Relaxed structures: Pm-3m ZrRu(110) on P-3m1 HfS2(0001)

4 cells of ZrRu(110) on 5 of HfS2(0001), with [001] along [1-100]; the film is strained by −1.4% and −3.4% in the plane and +1.8% along its normal. The learned potential PET-MAD placed the film on the substrate, for up to three pairs of terminations. DFT then relaxed up to 6 Å on each side of the interface, with the rest of the substrate held and the rest of the film rigid, and the same atoms of each slab alone.

The interface (20 Hf, 20 Ru, 40 S and 20 Zr atoms), relaxed in r2SCAN+rVV10:
100
Lattice="0 6.287 0 -9.0746 -3.1435 0 0 0 46.08" pbc="T T F"
S -7.261 -2.104 7.002
S -5.446 1.04 7.002
S -1.817 1.04 7.002
S -3.631 4.183 7.002
S -0.002 4.183 7.002
Hf -7.265 -0.014 8.438
Hf -3.635 -0.014 8.438
Hf -5.45 3.13 8.438
Hf -1.82 3.13 8.438
Hf -0.005 6.273 8.438
S -5.448 -1.055 9.873
S -7.263 2.088 9.873
S -3.633 2.088 9.873
S -0.003 2.088 9.873
S -1.818 5.232 9.873
S -7.26 -2.096 12.884
S -5.445 1.048 12.884
S -1.815 1.048 12.884
S -3.63 4.191 12.884
S 0 4.191 12.884
Hf -7.26 0 14.32
Hf -3.63 0 14.32
Hf 0 0 14.32
Hf -5.445 3.144 14.32
Hf -1.815 3.143 14.32
S -5.445 -1.048 15.755
S -7.26 2.096 15.755
S -3.63 2.096 15.755
S 0 2.096 15.755
S -1.815 5.239 15.755
S -7.26 -2.096 18.769
S -5.445 1.048 18.769
S -1.815 1.048 18.769
S -3.63 4.191 18.769
S 0 4.191 18.769
Hf -7.26 0 20.205
Hf -3.63 0 20.205
Hf 0 0 20.205
Hf -5.445 3.144 20.205
Hf -1.815 3.143 20.205
S -5.445 -1.048 21.641
S -7.26 2.096 21.641
S -3.63 2.096 21.641
S 0 2.096 21.641
S -1.815 5.239 21.641
S -3.633 4.176 24.5
S -5.586 1.048 24.627
S -1.68 1.051 24.624
S -7.369 -2.09 24.719
S -8.979 1.055 24.722
Hf -3.63 0.083 25.797
Hf -5.455 3.205 25.944
Hf -1.812 3.2 25.948
Hf -7.266 -0.068 26.253
Hf -0.002 6.214 26.261
S -3.632 2.077 27.417
S -5.228 -1.051 27.468
S -2.05 5.239 27.472
S -7.114 2.127 27.663
S -0.146 2.123 27.666
Zr -5.886 0.58 29.51
Zr -1.367 0.584 29.521
Zr -5.887 3.735 29.545
Zr -1.368 3.737 29.536
Ru -8.065 -0.952 29.767
Ru -3.627 -0.982 29.809
Ru -8.262 2.193 29.766
Ru -3.626 2.155 29.783
Ru -5.894 -0.978 31.936
Ru -1.358 5.309 31.936
Zr -8.166 -2.548 31.967
Zr -8.161 0.596 31.963
Zr -3.628 0.59 31.98
Ru -5.889 2.165 31.951
Ru -1.363 2.165 31.951
Zr -3.625 3.741 31.981
Ru -8.163 -0.977 34.304
Ru -3.626 -0.977 34.304
Zr -5.895 0.595 34.304
Zr -1.357 0.595 34.304
Ru -8.163 2.167 34.304
Ru -3.626 2.167 34.304
Zr -5.895 3.738 34.304
Zr -1.357 3.739 34.304
Zr -8.163 -2.548 36.681
Ru -5.896 -0.978 36.659
Zr -8.163 0.595 36.681
Zr -3.626 0.595 36.681
Ru -5.896 2.165 36.659
Ru -1.359 2.165 36.659
Zr -3.626 3.739 36.681
Ru -1.359 5.309 36.659
Ru -8.168 -0.978 38.786
Ru -3.631 -0.978 38.786
Ru -8.168 2.165 38.786
Ru -3.631 2.165 38.786
Zr -5.898 0.596 39.063
Zr -1.361 0.596 39.063
Zr -5.898 3.74 39.063
Zr -1.361 3.74 39.063

The strained slab of Pm-3m ZrRu(110) alone (20 Ru and 20 Zr atoms), relaxed in r2SCAN+rVV10:
40
Lattice="0 6.287 0 -9.0746 -3.1435 0 0 0 23.04" pbc="T T F"
Zr -5.898 0.588 6.779
Zr -1.361 0.588 6.779
Zr -5.898 3.731 6.779
Zr -1.361 3.731 6.779
Ru -8.168 -0.984 7.025
Ru -3.63 -0.984 7.025
Ru -8.168 2.16 7.025
Ru -3.63 2.16 7.025
Zr -8.167 -2.556 9.168
Ru -5.898 -0.984 9.186
Zr -8.167 0.588 9.168
Zr -3.63 0.588 9.168
Ru -5.898 2.16 9.186
Ru -1.361 2.16 9.186
Zr -3.63 3.731 9.168
Ru -1.361 5.303 9.186
Ru -8.166 -0.984 11.518
Ru -3.629 -0.984 11.518
Zr -5.898 0.588 11.518
Zr -1.36 0.588 11.518
Ru -8.166 2.16 11.518
Ru -3.629 2.16 11.518
Zr -5.898 3.732 11.518
Zr -1.36 3.732 11.518
Zr -8.166 -2.555 13.895
Ru -5.899 -0.985 13.873
Zr -8.166 0.588 13.895
Zr -3.629 0.588 13.895
Ru -5.899 2.158 13.873
Ru -1.362 2.158 13.873
Zr -3.629 3.732 13.895
Ru -1.362 5.302 13.873
Ru -8.171 -0.985 16
Ru -3.634 -0.985 16
Ru -8.171 2.159 16
Ru -3.634 2.159 16
Zr -5.901 0.589 16.277
Zr -1.364 0.589 16.277
Zr -5.901 3.733 16.277
Zr -1.364 3.733 16.277
